Relaxed structures from a DFT study of HCl adsorbed on bare ZrN(100)

They can include metastable forms and reference structures, such as a clean host or a free molecule. Learned potentials proposed many of the starting structures, and made any amorphous part.

A slab (ClHN52Zr52), relaxed in r2SCAN+rVV10 with the first 52 atoms held:
106
Lattice="11.6696 0 0 0 11.6696 0 0 0 24" pbc="T T F"
N 0 0 5
Zr 2.244 0.449 5
N 4.488 0.898 5
Zr 6.732 1.347 5
N 8.977 1.795 5
Zr 11.221 2.244 5
N 1.795 2.693 5
Zr 4.04 3.142 5
N 6.284 3.591 5
Zr 8.528 4.04 5
N 10.772 4.488 5
Zr 1.347 4.937 5
N 3.591 5.386 5
Zr 5.835 5.835 5
N 8.079 6.284 5
Zr 10.323 6.732 5
N 0.898 7.181 5
Zr 3.142 7.63 5
N 5.386 8.079 5
Zr 7.63 8.528 5
N 9.874 8.977 5
Zr 0.449 9.425 5
N 2.693 9.874 5
Zr 4.937 10.323 5
N 7.181 10.772 5
Zr 9.425 11.221 5
Zr 0 0 7.289
N 2.244 0.449 7.289
Zr 4.488 0.898 7.289
N 6.732 1.347 7.289
Zr 8.977 1.795 7.289
N 11.221 2.244 7.289
Zr 1.795 2.693 7.289
N 4.04 3.142 7.289
Zr 6.284 3.591 7.289
N 8.528 4.04 7.289
Zr 10.772 4.488 7.289
N 1.347 4.937 7.289
Zr 3.591 5.386 7.289
N 5.835 5.835 7.289
Zr 8.079 6.284 7.289
N 10.323 6.732 7.289
Zr 0.898 7.181 7.289
N 3.142 7.63 7.289
Zr 5.386 8.079 7.289
N 7.63 8.528 7.289
Zr 9.874 8.977 7.289
N 0.449 9.425 7.289
Zr 2.693 9.874 7.289
N 4.937 10.323 7.289
Zr 7.181 10.772 7.289
N 9.425 11.221 7.289
Zr 2.245 0.444 9.582
N 4.489 0.899 9.601
Zr 6.734 1.355 9.575
N 8.978 1.787 9.606
Zr 11.22 2.236 9.584
N 1.797 2.697 9.6
Zr 4.049 3.143 9.575
N 6.286 3.591 9.604
Zr 8.522 4.04 9.574
N 10.773 4.493 9.605
Zr 1.351 4.945 9.584
N 3.594 5.387 9.601
Zr 5.838 5.829 9.575
N 8.083 6.285 9.609
Zr 10.319 6.751 9.577
N 0.892 7.183 9.608
Zr 3.138 7.63 9.583
N 5.395 8.08 9.602
Zr 7.649 8.527 9.576
N 9.873 8.979 9.647
Zr 0.437 9.423 9.594
N 2.687 9.871 9.604
Zr 4.932 10.326 9.585
N 7.182 10.771 9.61
Zr 9.431 11.205 9.576
N 0 11.667 9.608
Zr 11.66 0.093 11.77
Zr 4.489 0.909 11.77
Zr 8.968 1.801 11.768
Zr 1.803 2.71 11.769
Zr 6.286 3.591 11.773
Zr 10.768 4.468 11.769
Zr 3.605 5.389 11.769
Zr 8.081 6.265 11.774
Zr 0.916 7.091 11.77
Zr 5.401 8.073 11.768
Zr 2.792 9.888 11.766
Zr 7.163 10.785 11.776
N 2.251 0.453 11.913
N 6.734 1.356 11.911
N 11.217 2.249 11.932
N 4.049 3.144 11.912
N 8.521 4.04 11.915
N 1.351 4.931 11.928
N 5.837 5.827 11.912
N 10.325 6.72 11.863
N 3.147 7.629 11.918
N 7.623 8.523 11.903
Zr 9.762 8.96 11.923
N 4.952 10.33 11.934
N 9.422 11.234 11.862
N 0.495 9.436 11.972
H 0.277 9.392 12.983
Cl 10.166 9.038 14.442

A slab (ClHN52Zr52), relaxed in r2SCAN+rVV10 with the first 52 atoms held:
106
Lattice="11.6696 0 0 0 11.6696 0 0 0 24" pbc="T T F"
N 0 0 5
Zr 2.244 0.449 5
N 4.488 0.898 5
Zr 6.732 1.347 5
N 8.977 1.795 5
Zr 11.221 2.244 5
N 1.795 2.693 5
Zr 4.04 3.142 5
N 6.284 3.591 5
Zr 8.528 4.04 5
N 10.772 4.488 5
Zr 1.347 4.937 5
N 3.591 5.386 5
Zr 5.835 5.835 5
N 8.079 6.284 5
Zr 10.323 6.732 5
N 0.898 7.181 5
Zr 3.142 7.63 5
N 5.386 8.079 5
Zr 7.63 8.528 5
N 9.874 8.977 5
Zr 0.449 9.425 5
N 2.693 9.874 5
Zr 4.937 10.323 5
N 7.181 10.772 5
Zr 9.425 11.221 5
Zr 0 0 7.289
N 2.244 0.449 7.289
Zr 4.488 0.898 7.289
N 6.732 1.347 7.289
Zr 8.977 1.795 7.289
N 11.221 2.244 7.289
Zr 1.795 2.693 7.289
N 4.04 3.142 7.289
Zr 6.284 3.591 7.289
N 8.528 4.04 7.289
Zr 10.772 4.488 7.289
N 1.347 4.937 7.289
Zr 3.591 5.386 7.289
N 5.835 5.835 7.289
Zr 8.079 6.284 7.289
N 10.323 6.732 7.289
Zr 0.898 7.181 7.289
N 3.142 7.63 7.289
Zr 5.386 8.079 7.289
N 7.63 8.528 7.289
Zr 9.874 8.977 7.289
N 0.449 9.425 7.289
Zr 2.693 9.874 7.289
N 4.937 10.323 7.289
Zr 7.181 10.772 7.289
N 9.425 11.221 7.289
Zr 2.244 0.431 9.576
N 4.487 0.898 9.61
Zr 6.74 1.345 9.575
N 8.977 1.794 9.604
Zr 11.215 2.241 9.576
N 1.796 2.684 9.602
Zr 4.042 3.147 9.585
N 6.285 3.59 9.601
Zr 8.529 4.03 9.575
N 10.773 4.486 9.601
Zr 1.347 4.941 9.583
N 3.587 5.393 9.605
Zr 5.83 5.834 9.582
N 8.083 6.282 9.6
Zr 10.331 6.728 9.584
N 0.899 7.187 9.608
Zr 3.139 7.643 9.594
N 5.384 8.079 9.608
Zr 7.622 8.529 9.584
N 9.879 8.976 9.605
Zr 0.467 9.43 9.577
N 2.696 9.876 9.646
Zr 4.922 10.318 9.576
N 7.173 10.771 9.606
Zr 9.426 11.227 9.574
N 0.001 11.666 9.609
Zr 4.501 0.916 11.776
Zr 8.977 1.793 11.774
Zr 1.789 2.678 11.768
Zr 6.295 3.59 11.77
Zr 10.775 4.474 11.769
Zr 3.605 5.287 11.766
Zr 8.096 6.276 11.769
Zr 0.807 7.163 11.77
Zr 5.479 8.089 11.769
Zr 9.854 8.981 11.769
Zr 7.187 10.781 11.768
Zr 11.651 11.668 11.774
N 2.239 0.456 11.903
N 6.742 1.345 11.911
N 11.213 2.243 11.912
N 4.046 3.127 11.935
N 8.53 4.03 11.912
N 1.345 4.932 11.917
N 5.838 5.829 11.913
N 10.316 6.729 11.928
N 7.635 8.532 11.932
N 0.436 9.424 11.863
Zr 2.676 9.987 11.923
N 4.95 10.327 11.862
N 9.426 11.228 11.915
N 3.152 7.585 11.97
H 3.108 7.802 12.981
Cl 2.756 9.58 14.442

A slab (ClHN52Zr52), relaxed in r2SCAN+rVV10 with the first 52 atoms held:
106
Lattice="11.6696 0 0 0 11.6696 0 0 0 24" pbc="T T F"
N 0 0 5
Zr 2.244 0.449 5
N 4.488 0.898 5
Zr 6.732 1.347 5
N 8.977 1.795 5
Zr 11.221 2.244 5
N 1.795 2.693 5
Zr 4.04 3.142 5
N 6.284 3.591 5
Zr 8.528 4.04 5
N 10.772 4.488 5
Zr 1.347 4.937 5
N 3.591 5.386 5
Zr 5.835 5.835 5
N 8.079 6.284 5
Zr 10.323 6.732 5
N 0.898 7.181 5
Zr 3.142 7.63 5
N 5.386 8.079 5
Zr 7.63 8.528 5
N 9.874 8.977 5
Zr 0.449 9.425 5
N 2.693 9.874 5
Zr 4.937 10.323 5
N 7.181 10.772 5
Zr 9.425 11.221 5
Zr 0 0 7.289
N 2.244 0.449 7.289
Zr 4.488 0.898 7.289
N 6.732 1.347 7.289
Zr 8.977 1.795 7.289
N 11.221 2.244 7.289
Zr 1.795 2.693 7.289
N 4.04 3.142 7.289
Zr 6.284 3.591 7.289
N 8.528 4.04 7.289
Zr 10.772 4.488 7.289
N 1.347 4.937 7.289
Zr 3.591 5.386 7.289
N 5.835 5.835 7.289
Zr 8.079 6.284 7.289
N 10.323 6.732 7.289
Zr 0.898 7.181 7.289
N 3.142 7.63 7.289
Zr 5.386 8.079 7.289
N 7.63 8.528 7.289
Zr 9.874 8.977 7.289
N 0.449 9.425 7.289
Zr 2.693 9.874 7.289
N 4.937 10.323 7.289
Zr 7.181 10.772 7.289
N 9.425 11.221 7.289
Zr 2.247 0.454 9.585
N 4.489 0.897 9.601
Zr 6.733 1.337 9.575
N 8.978 1.793 9.601
Zr 11.221 2.248 9.583
N 1.792 2.7 9.605
Zr 4.035 3.141 9.582
N 6.287 3.589 9.6
Zr 8.536 4.035 9.584
N 10.773 4.494 9.609
Zr 1.344 4.95 9.594
N 3.588 5.386 9.608
Zr 5.827 5.836 9.584
N 8.084 6.283 9.605
Zr 10.341 6.737 9.577
N 0.9 7.183 9.646
Zr 3.127 7.625 9.576
N 5.378 8.078 9.606
Zr 7.631 8.534 9.574
N 9.876 8.973 9.609
Zr 0.448 9.407 9.576
N 2.692 9.874 9.609
Zr 4.945 10.322 9.575
N 7.182 10.77 9.604
Zr 9.42 11.218 9.575
N 0.001 11.661 9.602
Zr 4.499 0.897 11.77
Zr 8.98 1.781 11.769
Zr 1.809 2.594 11.766
Zr 6.301 3.583 11.769
Zr 10.681 4.471 11.77
Zr 3.684 5.396 11.769
Zr 8.059 6.287 11.769
Zr 5.392 8.088 11.768
Zr 9.856 8.975 11.774
Zr 2.706 9.892 11.776
Zr 7.181 10.77 11.773
Zr 11.663 11.655 11.768
N 2.251 0.434 11.935
N 6.734 1.337 11.912
N 11.22 2.239 11.917
N 4.043 3.135 11.913
N 8.521 4.035 11.928
N 5.84 5.839 11.932
N 10.31 6.731 11.863
Zr 0.881 7.293 11.922
N 3.155 7.633 11.862
N 7.631 8.534 11.915
N 0.444 9.433 11.903
N 4.947 10.322 11.911
N 9.418 11.219 11.912
N 1.357 4.892 11.969
H 1.314 5.105 12.982
Cl 0.957 6.889 14.439

A slab (ClHN52Zr52), relaxed in r2SCAN+rVV10 with the first 52 atoms held:
106
Lattice="11.6696 0 0 0 11.6696 0 0 0 24" pbc="T T F"
N 0 0 5
Zr 2.244 0.449 5
N 4.488 0.898 5
Zr 6.732 1.347 5
N 8.977 1.795 5
Zr 11.221 2.244 5
N 1.795 2.693 5
Zr 4.04 3.142 5
N 6.284 3.591 5
Zr 8.528 4.04 5
N 10.772 4.488 5
Zr 1.347 4.937 5
N 3.591 5.386 5
Zr 5.835 5.835 5
N 8.079 6.284 5
Zr 10.323 6.732 5
N 0.898 7.181 5
Zr 3.142 7.63 5
N 5.386 8.079 5
Zr 7.63 8.528 5
N 9.874 8.977 5
Zr 0.449 9.425 5
N 2.693 9.874 5
Zr 4.937 10.323 5
N 7.181 10.772 5
Zr 9.425 11.221 5
Zr 0 0 7.289
N 2.244 0.449 7.289
Zr 4.488 0.898 7.289
N 6.732 1.347 7.289
Zr 8.977 1.795 7.289
N 11.221 2.244 7.289
Zr 1.795 2.693 7.289
N 4.04 3.142 7.289
Zr 6.284 3.591 7.289
N 8.528 4.04 7.289
Zr 10.772 4.488 7.289
N 1.347 4.937 7.289
Zr 3.591 5.386 7.289
N 5.835 5.835 7.289
Zr 8.079 6.284 7.289
N 10.323 6.732 7.289
Zr 0.898 7.181 7.289
N 3.142 7.63 7.289
Zr 5.386 8.079 7.289
N 7.63 8.528 7.289
Zr 9.874 8.977 7.289
N 0.449 9.425 7.289
Zr 2.693 9.874 7.289
N 4.937 10.323 7.289
Zr 7.181 10.772 7.289
N 9.425 11.221 7.289
Zr 2.242 0.455 9.575
N 4.486 0.896 9.601
Zr 6.728 1.338 9.584
N 8.976 1.791 9.605
Zr 11.227 2.244 9.574
N 1.794 2.692 9.604
Zr 4.031 3.141 9.575
N 6.283 3.587 9.6
Zr 8.529 4.048 9.584
N 10.771 4.497 9.606
Zr 1.345 4.929 9.575
N 3.59 5.385 9.601
Zr 5.834 5.839 9.582
N 8.079 6.286 9.608
Zr 10.318 6.748 9.576
N 0.898 7.183 9.61
Zr 3.147 7.628 9.585
N 5.393 8.082 9.604
Zr 7.643 8.53 9.595
N 9.876 8.974 9.646
Zr 0.431 9.426 9.576
N 2.684 9.873 9.602
Zr 4.941 10.323 9.583
N 7.187 10.771 9.609
Zr 9.43 11.203 9.577
N 11.666 11.668 9.609
Zr -0.001 0.018 11.774
Zr 4.474 0.895 11.769
Zr 8.981 1.816 11.769
Zr 1.794 2.693 11.774
Zr 6.276 3.574 11.769
Zr 10.781 4.483 11.768
Zr 3.59 5.375 11.77
Zr 8.089 6.191 11.77
Zr 0.916 7.168 11.777
Zr 5.288 8.065 11.766
Zr 2.678 9.88 11.768
Zr 7.164 10.863 11.77
N 2.243 0.457 11.912
N 6.729 1.353 11.928
N 11.228 2.244 11.915
N 4.031 3.14 11.912
N 8.532 4.035 11.932
N 1.345 4.928 11.911
N 5.829 5.831 11.913
N 10.327 6.719 11.862
N 3.128 7.623 11.934
Zr 9.987 8.994 11.923
N 0.457 9.431 11.903
N 4.932 10.325 11.917
N 9.424 11.234 11.863
N 7.585 8.518 11.972
H 7.804 8.562 12.983
Cl 9.588 8.916 14.442

A slab (ClHN52Zr52), relaxed in r2SCAN+rVV10 with the first 52 atoms held:
106
Lattice="11.6696 0 0 0 11.6696 0 0 0 24" pbc="T T F"
N 0 0 5
Zr 2.244 0.449 5
N 4.488 0.898 5
Zr 6.732 1.347 5
N 8.977 1.795 5
Zr 11.221 2.244 5
N 1.795 2.693 5
Zr 4.04 3.142 5
N 6.284 3.591 5
Zr 8.528 4.04 5
N 10.772 4.488 5
Zr 1.347 4.937 5
N 3.591 5.386 5
Zr 5.835 5.835 5
N 8.079 6.284 5
Zr 10.323 6.732 5
N 0.898 7.181 5
Zr 3.142 7.63 5
N 5.386 8.079 5
Zr 7.63 8.528 5
N 9.874 8.977 5
Zr 0.449 9.425 5
N 2.693 9.874 5
Zr 4.937 10.323 5
N 7.181 10.772 5
Zr 9.425 11.221 5
Zr 0 0 7.289
N 2.244 0.449 7.289
Zr 4.488 0.898 7.289
N 6.732 1.347 7.289
Zr 8.977 1.795 7.289
N 11.221 2.244 7.289
Zr 1.795 2.693 7.289
N 4.04 3.142 7.289
Zr 6.284 3.591 7.289
N 8.528 4.04 7.289
Zr 10.772 4.488 7.289
N 1.347 4.937 7.289
Zr 3.591 5.386 7.289
N 5.835 5.835 7.289
Zr 8.079 6.284 7.289
N 10.323 6.732 7.289
Zr 0.898 7.181 7.289
N 3.142 7.63 7.289
Zr 5.386 8.079 7.289
N 7.63 8.528 7.289
Zr 9.874 8.977 7.289
N 0.449 9.425 7.289
Zr 2.693 9.874 7.289
N 4.937 10.323 7.289
Zr 7.181 10.772 7.289
N 9.425 11.221 7.289
Zr 2.249 0.433 9.576
N 4.488 0.895 9.608
Zr 6.733 1.342 9.582
N 8.977 1.796 9.601
Zr 11.222 2.252 9.575
N 1.797 2.684 9.606
Zr 4.038 3.134 9.584
N 6.285 3.594 9.6
Zr 8.537 4.04 9.575
N 10.774 4.489 9.604
Zr 1.34 4.938 9.574
N 3.592 5.391 9.605
Zr 5.839 5.843 9.584
N 8.082 6.285 9.601
Zr 10.326 6.727 9.575
N 0.901 7.183 9.609
Zr 3.137 7.648 9.577
N 5.38 8.08 9.608
Zr 7.626 8.528 9.583
N 9.883 8.978 9.602
Zr 0.467 9.425 9.576
N 2.691 9.877 9.646
Zr 4.925 10.321 9.595
N 7.175 10.769 9.604
Zr 9.42 11.223 9.585
N 0 11.668 9.61
Zr 11.651 0.013 11.776
Zr 4.478 0.99 11.769
Zr 8.977 1.806 11.77
Zr 1.786 2.699 11.768
Zr 6.291 3.607 11.769
Zr 10.774 4.488 11.773
Zr 3.587 5.366 11.769
Zr 8.093 6.287 11.769
Zr 0.899 7.163 11.774
Zr 5.404 7.988 11.77
Zr 9.889 8.97 11.768
Zr 7.279 10.786 11.766
N 2.24 0.462 11.862
N 6.739 1.35 11.913
N 11.222 2.254 11.911
N 4.035 3.147 11.932
N 8.537 4.042 11.912
N 1.339 4.938 11.915
N 5.838 5.828 11.928
N 10.325 6.724 11.912
N 3.143 7.617 11.863
N 7.635 8.526 11.917
N 0.441 9.42 11.903
Zr 2.58 9.857 11.922
N 9.439 11.227 11.934
N 4.982 10.333 11.973
H 4.764 10.289 12.984
Cl 2.978 9.933 14.442

A slab (ClHN52Zr52), relaxed in r2SCAN+rVV10 with the first 52 atoms held:
106
Lattice="11.6696 0 0 0 11.6696 0 0 0 24" pbc="T T F"
N 0 0 5
Zr 2.244 0.449 5
N 4.488 0.898 5
Zr 6.732 1.347 5
N 8.977 1.795 5
Zr 11.221 2.244 5
N 1.795 2.693 5
Zr 4.04 3.142 5
N 6.284 3.591 5
Zr 8.528 4.04 5
N 10.772 4.488 5
Zr 1.347 4.937 5
N 3.591 5.386 5
Zr 5.835 5.835 5
N 8.079 6.284 5
Zr 10.323 6.732 5
N 0.898 7.181 5
Zr 3.142 7.63 5
N 5.386 8.079 5
Zr 7.63 8.528 5
N 9.874 8.977 5
Zr 0.449 9.425 5
N 2.693 9.874 5
Zr 4.937 10.323 5
N 7.181 10.772 5
Zr 9.425 11.221 5
Zr 0 0 7.289
N 2.244 0.449 7.289
Zr 4.488 0.898 7.289
N 6.732 1.347 7.289
Zr 8.977 1.795 7.289
N 11.221 2.244 7.289
Zr 1.795 2.693 7.289
N 4.04 3.142 7.289
Zr 6.284 3.591 7.289
N 8.528 4.04 7.289
Zr 10.772 4.488 7.289
N 1.347 4.937 7.289
Zr 3.591 5.386 7.289
N 5.835 5.835 7.289
Zr 8.079 6.284 7.289
N 10.323 6.732 7.289
Zr 0.898 7.181 7.289
N 3.142 7.63 7.289
Zr 5.386 8.079 7.289
N 7.63 8.528 7.289
Zr 9.874 8.977 7.289
N 0.449 9.425 7.289
Zr 2.693 9.874 7.289
N 4.937 10.323 7.289
Zr 7.181 10.772 7.289
N 9.425 11.221 7.289
Zr 2.236 0.453 9.584
N 4.485 0.899 9.6
Zr 6.737 1.347 9.582
N 8.98 1.789 9.604
Zr 11.22 2.24 9.583
N 1.794 2.696 9.601
Zr 4.039 3.151 9.575
N 6.283 3.591 9.601
Zr 8.525 4.034 9.585
N 10.771 4.497 9.602
Zr 1.352 4.94 9.575
N 3.59 5.388 9.604
Zr 5.827 5.836 9.575
N 8.081 6.283 9.61
Zr 10.324 6.751 9.576
N 0.896 7.185 9.609
Zr 3.141 7.624 9.574
N 5.394 8.08 9.606
Zr 7.646 8.533 9.576
N 9.872 8.975 9.646
Zr 0.43 9.421 9.577
N 2.688 9.875 9.605
Zr 4.945 10.322 9.584
N 7.184 10.772 9.608
Zr 9.428 11.208 9.595
N 11.668 11.664 9.608
Zr 0.091 0.018 11.77
Zr 4.471 0.905 11.769
Zr 8.963 1.893 11.766
Zr 1.792 2.707 11.769
Zr 6.273 3.591 11.77
Zr 10.778 4.503 11.768
Zr 3.591 5.388 11.774
Zr 8.066 6.265 11.776
Zr 0.916 7.182 11.774
Zr 5.38 8.069 11.768
Zr 2.713 9.87 11.769
Zr 7.088 10.762 11.769
N 2.251 0.452 11.928
N 6.729 1.353 11.913
N 11.222 2.249 11.918
N 4.037 3.151 11.912
N 8.521 4.053 11.934
N 1.355 4.938 11.912
N 5.825 5.836 11.911
N 10.328 6.724 11.902
N 3.141 7.623 11.915
N 7.617 8.524 11.862
Zr 9.892 8.863 11.923
N 0.462 9.426 11.863
N 4.932 10.319 11.932
N 9.416 11.265 11.973
H 9.46 11.046 12.984
Cl 9.815 9.253 14.443

A slab (ClHN52Zr52), relaxed in rev-vdW-DF2 with the first 52 atoms held:
106
Lattice="11.6754 0 0 0 11.6754 0 0 0 24.012" pbc="T T F"
N 0 0 5.003
Zr 2.245 0.449 5.003
N 4.49 0.898 5.003
Zr 6.735 1.348 5.003
N 8.982 1.796 5.003
Zr 11.227 2.245 5.003
N 1.796 2.694 5.003
Zr 4.042 3.144 5.003
N 6.287 3.593 5.003
Zr 8.532 4.042 5.003
N 10.777 4.49 5.003
Zr 1.348 4.939 5.003
N 3.593 5.389 5.003
Zr 5.838 5.838 5.003
N 8.083 6.287 5.003
Zr 10.328 6.735 5.003
N 0.898 7.185 5.003
Zr 3.144 7.634 5.003
N 5.389 8.083 5.003
Zr 7.634 8.532 5.003
N 9.879 8.982 5.003
Zr 0.449 9.43 5.003
N 2.694 9.879 5.003
Zr 4.939 10.328 5.003
N 7.185 10.777 5.003
Zr 9.43 11.227 5.003
Zr 0 0 7.293
N 2.245 0.449 7.293
Zr 4.49 0.898 7.293
N 6.735 1.348 7.293
Zr 8.982 1.796 7.293
N 11.227 2.245 7.293
Zr 1.796 2.694 7.293
N 4.042 3.144 7.293
Zr 6.287 3.593 7.293
N 8.532 4.042 7.293
Zr 10.777 4.49 7.293
N 1.348 4.939 7.293
Zr 3.593 5.389 7.293
N 5.838 5.838 7.293
Zr 8.083 6.287 7.293
N 10.328 6.735 7.293
Zr 0.898 7.185 7.293
N 3.144 7.634 7.293
Zr 5.389 8.083 7.293
N 7.634 8.532 7.293
Zr 9.879 8.982 7.293
N 0.449 9.43 7.293
Zr 2.694 9.879 7.293
N 4.939 10.328 7.293
Zr 7.185 10.777 7.293
N 9.43 11.227 7.293
Zr 2.225 0.44 9.579
N 4.48 0.896 9.619
Zr 6.738 1.347 9.584
N 8.986 1.795 9.622
Zr 11.23 2.23 9.578
N 1.792 2.7 9.627
Zr 4.041 3.143 9.587
N 6.287 3.593 9.613
Zr 8.533 4.043 9.587
N 10.781 4.486 9.629
Zr 1.342 4.964 9.584
N 3.588 5.39 9.622
Zr 5.834 5.837 9.584
N 8.092 6.29 9.618
Zr 10.356 6.745 9.584
N 0.897 7.191 9.613
Zr 3.115 7.629 9.586
N 5.379 8.082 9.618
Zr 7.638 8.534 9.585
N 9.884 8.982 9.631
Zr 0.45 9.423 9.589
N 2.69 9.878 9.632
Zr 4.936 10.327 9.585
N 7.194 10.777 9.619
Zr 9.452 11.229 9.581
N 0.002 11.669 9.655
Zr 4.494 0.899 11.779
Zr 8.983 1.796 11.787
Zr 1.796 2.689 11.785
Zr 6.287 3.594 11.781
Zr 10.776 4.498 11.789
Zr 3.591 5.389 11.79
Zr 8.079 6.288 11.779
Zr 5.393 8.084 11.779
Zr 9.881 8.981 11.798
Zr 2.693 9.878 11.799
Zr 7.179 10.775 11.779
N 2.254 0.449 11.868
N 6.739 1.347 11.917
N 11.225 2.258 11.858
N 4.041 3.141 11.915
N 8.533 4.044 11.915
N 1.348 4.931 11.879
N 5.834 5.838 11.917
N 10.321 6.735 11.885
N 3.15 7.635 11.883
N 7.636 8.533 11.916
N 0.45 9.428 11.853
N 4.938 10.328 11.916
N 9.422 11.225 11.866
Zr 0 0.006 11.993
Zr 0.899 7.177 12.004
H 0.911 7.136 13.94
Cl 11.658 0.071 14.47

A slab (ClHN52Zr52), relaxed in vdW-DF2 with the first 52 atoms held:
106
Lattice="11.9497 0 0 0 11.9497 0 0 0 24.576" pbc="T T F"
N 0 0 5.12
Zr 2.298 0.46 5.12
N 4.596 0.92 5.12
Zr 6.894 1.379 5.12
N 9.192 1.838 5.12
Zr 11.49 2.298 5.12
N 1.838 2.758 5.12
Zr 4.137 3.217 5.12
N 6.435 3.677 5.12
Zr 8.733 4.137 5.12
N 11.03 4.596 5.12
Zr 1.379 5.056 5.12
N 3.677 5.515 5.12
Zr 5.975 5.975 5.12
N 8.273 6.435 5.12
Zr 10.571 6.894 5.12
N 0.92 7.353 5.12
Zr 3.217 7.813 5.12
N 5.515 8.273 5.12
Zr 7.813 8.733 5.12
N 10.111 9.192 5.12
Zr 0.46 9.651 5.12
N 2.758 10.111 5.12
Zr 5.056 10.571 5.12
N 7.353 11.03 5.12
Zr 9.651 11.49 5.12
Zr 0 0 7.464
N 2.298 0.46 7.464
Zr 4.596 0.92 7.464
N 6.894 1.379 7.464
Zr 9.192 1.838 7.464
N 11.49 2.298 7.464
Zr 1.838 2.758 7.464
N 4.137 3.217 7.464
Zr 6.435 3.677 7.464
N 8.733 4.137 7.464
Zr 11.03 4.596 7.464
N 1.379 5.056 7.464
Zr 3.677 5.515 7.464
N 5.975 5.975 7.464
Zr 8.273 6.435 7.464
N 10.571 6.894 7.464
Zr 0.92 7.353 7.464
N 3.217 7.813 7.464
Zr 5.515 8.273 7.464
N 7.813 8.733 7.464
Zr 10.111 9.192 7.464
N 0.46 9.651 7.464
Zr 2.758 10.111 7.464
N 5.056 10.571 7.464
Zr 7.353 11.03 7.464
N 9.651 11.49 7.464
Zr 2.271 0.449 9.809
Zr 6.896 1.379 9.812
Zr 11.495 2.277 9.808
Zr 4.136 3.217 9.815
Zr 8.733 4.138 9.815
Zr 1.372 5.088 9.814
Zr 5.971 5.975 9.813
Zr 10.607 6.904 9.814
N 0.918 7.362 9.842
Zr 3.18 7.808 9.816
Zr 7.818 8.733 9.813
Zr 0.461 9.642 9.823
Zr 5.052 10.57 9.813
Zr 9.681 11.493 9.812
N 4.582 0.917 9.862
N 9.198 1.835 9.863
N 1.834 2.765 9.872
N 6.435 3.678 9.853
N 11.035 4.589 9.872
N 3.672 5.518 9.862
N 8.286 6.438 9.861
N 5.503 8.272 9.861
N 10.116 9.191 9.872
N 2.753 10.111 9.873
N 7.365 11.03 9.862
N 0.002 11.942 9.897
N 2.3 0.46 12.136
Zr 4.602 0.922 12.068
Zr 9.193 1.834 12.073
N 11.49 2.3 12.129
Zr 1.84 2.751 12.07
Zr 6.437 3.678 12.07
Zr 11.029 4.601 12.074
Zr 3.68 5.516 12.076
Zr 8.268 6.432 12.067
Zr 5.525 8.274 12.067
Zr 10.111 9.187 12.082
N 0.462 9.641 12.123
Zr 2.76 10.111 12.082
Zr 7.344 11.024 12.068
N 9.65 11.485 12.133
N 6.897 1.376 12.185
N 4.136 3.216 12.184
N 8.736 4.135 12.184
N 1.38 5.056 12.152
N 5.973 5.975 12.186
N 10.576 6.891 12.157
N 3.215 7.814 12.154
N 7.818 8.731 12.187
N 5.053 10.57 12.186
Zr 0.001 0.005 12.317
Zr 0.923 7.343 12.351
H 0.929 7.319 14.275
Cl 11.939 0.044 14.827

A slab (ClHN52Zr52), relaxed in RPBE with the first 52 atoms held:
106
Lattice="11.7758 0 0 0 11.7758 0 0 0 24.2184" pbc="T T F"
N 0 0 5.045
Zr 2.264 0.453 5.045
N 4.529 0.906 5.045
Zr 6.793 1.359 5.045
N 9.059 1.811 5.045
Zr 11.323 2.264 5.045
N 1.811 2.717 5.045
Zr 4.077 3.171 5.045
N 6.341 3.624 5.045
Zr 8.606 4.077 5.045
N 10.87 4.529 5.045
Zr 1.359 4.982 5.045
N 3.624 5.435 5.045
Zr 5.888 5.888 5.045
N 8.152 6.341 5.045
Zr 10.417 6.793 5.045
N 0.906 7.246 5.045
Zr 3.171 7.699 5.045
N 5.435 8.152 5.045
Zr 7.699 8.606 5.045
N 9.964 9.059 5.045
Zr 0.453 9.511 5.045
N 2.717 9.964 5.045
Zr 4.982 10.417 5.045
N 7.246 10.87 5.045
Zr 9.511 11.323 5.045
Zr 0 0 7.355
N 2.264 0.453 7.355
Zr 4.529 0.906 7.355
N 6.793 1.359 7.355
Zr 9.059 1.811 7.355
N 11.323 2.264 7.355
Zr 1.811 2.717 7.355
N 4.077 3.171 7.355
Zr 6.341 3.624 7.355
N 8.606 4.077 7.355
Zr 10.87 4.529 7.355
N 1.359 4.982 7.355
Zr 3.624 5.435 7.355
N 5.888 5.888 7.355
Zr 8.152 6.341 7.355
N 10.417 6.793 7.355
Zr 0.906 7.246 7.355
N 3.171 7.699 7.355
Zr 5.435 8.152 7.355
N 7.699 8.606 7.355
Zr 9.964 9.059 7.355
N 0.453 9.511 7.355
Zr 2.717 9.964 7.355
N 4.982 10.417 7.355
Zr 7.246 10.87 7.355
N 9.511 11.323 7.355
Zr 2.241 0.443 9.667
N 4.518 0.903 9.696
Zr 6.797 1.359 9.669
N 9.064 1.81 9.701
Zr 11.327 2.247 9.665
N 1.807 2.722 9.707
Zr 4.076 3.169 9.672
N 6.341 3.624 9.69
Zr 8.606 4.079 9.672
N 10.874 4.525 9.708
Zr 1.353 5.009 9.669
N 3.618 5.437 9.701
Zr 5.883 5.888 9.669
N 8.163 6.345 9.696
Zr 10.448 6.804 9.67
N 0.904 7.253 9.693
Zr 3.138 7.694 9.672
N 5.425 8.152 9.696
Zr 7.704 8.607 9.671
N 9.97 9.059 9.712
Zr 0.454 9.504 9.678
N 2.712 9.963 9.712
Zr 4.978 10.416 9.671
N 7.256 10.87 9.696
Zr 9.537 11.327 9.669
N 0.002 11.769 9.743
Zr 4.534 0.908 11.869
Zr 9.057 1.812 11.878
Zr 1.813 2.714 11.876
Zr 6.341 3.625 11.871
Zr 10.867 4.536 11.879
Zr 3.624 5.435 11.881
Zr 8.148 6.341 11.869
Zr 5.441 8.153 11.868
Zr 9.963 9.057 11.89
Zr 2.72 9.964 11.891
Zr 7.239 10.867 11.868
N 2.275 0.453 11.979
N 6.797 1.359 12.03
N 11.32 2.279 11.968
N 4.076 3.168 12.027
N 8.606 4.079 12.027
N 1.36 4.972 11.989
N 5.884 5.888 12.03
N 10.408 6.793 11.997
N 3.179 7.701 11.995
N 7.702 8.607 12.029
N 0.453 9.509 11.964
N 4.98 10.417 12.028
N 9.501 11.322 11.976
Zr 0 0.01 12.11
Zr 0.908 7.236 12.12
H 0.921 7.19 14.055
Cl 11.757 0.078 14.616
